Relaxed structures from a DFT study of the 180° domain wall on (11-20) in wurtzite Al0.833Sc0.167N

They can include metastable forms and reference structures, such as a clean host or a free molecule. Learned potentials proposed many of the starting structures, and made any amorphous part.

The alloy with the wall at one place (Al100N120Sc20), relaxed in r2SCAN+rVV10:
240
Lattice="10.001 0 0 0 11.0142 0 -0.02 2.8149 23.9166" pbc="T T T"
N 0.379 10.254 0.687
N 7.724 3.046 0.827
N 2.781 3.067 0.765
Sc 4.899 3.068 0.79
Al 9.71 3.09 0.817
N 0.265 4.857 0.814
Al 9.748 8.527 0.793
N 2.899 8.569 0.821
Al 2.275 10.324 0.783
N 5.303 10.378 0.83
Al 7.236 10.401 0.844
Al 2.206 4.863 0.878
Al 7.273 4.873 0.862
N 5.374 5.038 0.883
Al 4.793 8.574 0.852
N 7.835 8.641 1.012
N 0.395 7.526 2.229
N 2.732 0.33 2.348
Sc 9.873 0.344 2.337
N 7.817 0.383 2.297
Al 2.264 7.598 2.304
Al 4.673 0.279 2.373
Al 7.237 2.14 2.425
Al 2.249 2.189 2.357
N 0.365 2.335 2.393
N 2.829 5.774 2.43
Al 4.732 5.824 2.411
N 7.849 5.793 2.406
Al 9.747 5.769 2.377
N 5.317 7.633 2.394
Al 7.221 7.598 2.443
N 5.344 2.03 2.51
N 5.345 4.834 3.911
Al 4.687 8.538 3.919
N 2.757 8.592 3.858
N 2.83 3.022 3.967
Al 4.738 3.032 3.97
N 7.843 3.058 3.982
Al 9.753 3.099 4.002
Al 2.235 4.833 3.988
N 0.325 4.918 4.006
Al 7.25 4.868 3.971
N 7.776 8.416 4.028
Sc 9.846 8.488 3.992
Al 2.274 10.432 3.991
N 5.142 10.371 3.952
Sc 7.24 10.399 4.002
N 0.372 10.467 4.116
N 5.259 7.514 5.426
N 5.321 2.139 5.518
Al 4.758 5.689 5.479
Al 4.703 11.361 5.509
Al 2.246 2.147 5.572
N 0.352 2.183 5.577
Al 7.242 2.174 5.57
N 2.87 5.59 5.586
N 7.822 5.761 5.561
Al 9.724 5.755 5.615
Sc 2.341 7.582 5.633
Al 7.218 7.555 5.569
N 2.801 11.327 5.605
Al 9.778 11.381 5.633
N 7.903 11.427 5.67
N 0.285 7.534 5.753
N 5.386 4.818 6.995
N 5.448 10.511 6.975
Al 4.743 3.056 7.067
N 7.856 3.072 7.109
Al 7.265 4.862 7.126
N 7.75 8.563 7.148
N 2.821 3.022 7.186
Al 9.737 3.051 7.152
Al 2.208 4.826 7.183
N 0.303 4.855 7.189
Sc 4.867 8.596 7.152
Al 9.705 8.555 7.213
N 0.272 10.395 7.191
Al 2.184 10.431 7.204
Al 7.31 10.45 7.151
N 2.796 8.656 7.334
N 5.419 2.242 8.59
N 0.272 2.122 8.726
Al 7.294 2.182 8.671
Sc 4.796 5.809 8.713
N 7.8 5.838 8.7
Al 9.729 5.819 8.74
Sc 4.818 11.331 8.726
Al 2.164 2.133 8.751
N 2.691 5.809 8.764
N 0.28 7.651 8.79
Al 2.191 7.665 8.823
Al 7.283 7.667 8.779
N 2.723 11.347 8.774
N 7.782 11.319 8.786
Al 9.717 11.311 8.763
N 5.41 7.743 8.915
N 7.883 3.145 10.174
Sc 4.713 3.032 10.322
Al 9.77 3.077 10.298
N 0.231 4.919 10.347
Al 7.321 4.93 10.313
N 7.865 8.549 10.322
N 0.322 10.385 10.3
Al 2.22 10.397 10.339
N 2.598 3.061 10.365
Al 2.123 4.911 10.357
N 5.453 4.894 10.375
N 2.803 8.563 10.4
Al 4.728 8.607 10.424
Al 9.745 8.564 10.357
Al 7.246 10.338 10.356
N 5.356 10.354 10.465
N 5.352 1.968 11.919
Sc 7.399 2.112 11.886
N 2.674 5.808 11.943
Al 9.716 5.828 11.945
N 0.308 7.624 11.92
Al 7.253 7.695 11.901
N 7.892 11.155 11.904
Al 9.751 11.244 11.876
N 2.798 11.317 11.915
N 0.185 2.128 11.967
Al 2.15 2.122 11.982
N 7.795 5.843 11.954
Sc 4.761 5.891 11.992
Al 2.198 7.651 11.969
N 5.378 7.831 11.992
Al 4.719 11.253 11.979
N 0.341 10.275 13.335
N 7.843 8.622 13.396
Al 2.219 10.362 13.448
N 2.736 3.054 13.531
Al 9.684 3.148 13.549
Al 2.185 4.849 13.508
N 0.253 4.919 13.517
Al 9.737 8.54 13.455
N 2.843 8.565 13.524
Al 7.262 10.373 13.461
Sc 4.887 3.016 13.595
N 7.726 3.141 13.634
Al 7.251 4.932 13.559
Al 4.768 8.638 13.551
N 5.345 10.418 13.558
N 5.35 4.961 13.653
N 2.266 11.399 15.011
N 9.869 7.652 15.15
Sc 0.166 11.338 15.096
Al 2.853 2.128 15.205
N 9.777 2.324 15.221
Al 0.393 5.846 15.195
N 2.334 5.782 15.157
Al 2.925 7.562 15.151
N 4.925 7.631 15.169
Sc 7.763 7.678 15.203
Al 5.459 11.301 15.207
N 7.486 11.325 15.156
Al 7.878 2.206 15.263
N 7.339 5.717 15.256
Al 5.425 5.822 15.27
N 4.806 2.024 15.401
N 4.83 10.295 16.628
Al 2.891 4.895 16.745
N 2.271 8.364 16.703
Sc 2.766 10.365 16.692
Al 0.409 3.127 16.774
N 2.297 3.087 16.751
Al 5.395 3.116 16.815
N 7.3 3.105 16.806
N 4.791 4.899 16.762
Al 7.934 4.887 16.794
N 9.835 4.937 16.784
Al 0.395 8.484 16.767
Al 5.395 8.54 16.766
Al 7.945 10.421 16.809
N 9.889 10.321 16.905
N 7.29 8.664 16.962
N 4.759 7.545 18.215
N 7.364 11.463 18.228
N 9.837 2.188 18.349
Al 5.396 5.785 18.327
N 7.314 5.805 18.345
Al 2.878 7.575 18.284
Sc 5.286 11.421 18.303
Al 7.922 2.223 18.355
Al 2.877 2.259 18.371
N 4.754 2.384 18.404
Al 0.409 5.804 18.375
N 2.308 5.765 18.361
Al 7.924 7.609 18.4
N 9.832 7.615 18.369
Al 0.451 11.38 18.399
N 2.37 11.459 18.434
N 2.36 8.631 19.789
Al 0.4 3.092 19.932
N 7.316 3.12 19.928
Al 2.903 4.878 19.938
Al 7.899 4.915 19.928
N 9.797 4.903 19.938
N 4.82 4.961 19.939
Al 0.435 8.582 19.899
Sc 7.905 10.423 19.911
N 2.294 3.09 19.951
Al 5.401 3.148 19.968
N 7.393 8.417 19.999
Sc 5.309 8.5 19.963
N -0.016 10.433 19.97
Al 2.856 10.47 19.967
N 4.762 10.473 20.044
N 2.243 5.649 21.52
Al 0.376 5.761 21.54
Al 5.432 5.784 21.531
N 7.348 5.777 21.531
N 9.942 7.642 21.538
Al 5.358 11.427 21.523
N 7.221 11.532 21.468
Al 2.896 13.197 21.515
N 4.785 13.208 21.506
N 9.817 13.186 21.494
Al 7.909 13.251 21.506
Sc 2.743 7.634 21.596
Al 7.978 7.571 21.557
Al 0.434 11.368 21.563
N 2.342 11.368 21.576
N 4.804 7.545 21.714
Al 0.416 3.085 23.04
N 4.806 4.796 22.97
N 2.335 3.076 23.073
Al 5.39 3.059 23.056
N 7.313 3.088 23.081
Al 2.898 4.843 23.067
Al 7.876 4.868 23.101
N 9.79 4.877 23.124
N 7.351 8.443 23.072
Al 5.421 8.597 23.113
Al 0.359 8.669 23.124
N 4.948 10.441 23.104
N 9.788 10.438 23.056
Al 2.949 10.454 23.115
Sc 7.681 10.454 23.127
N 2.277 8.741 23.253
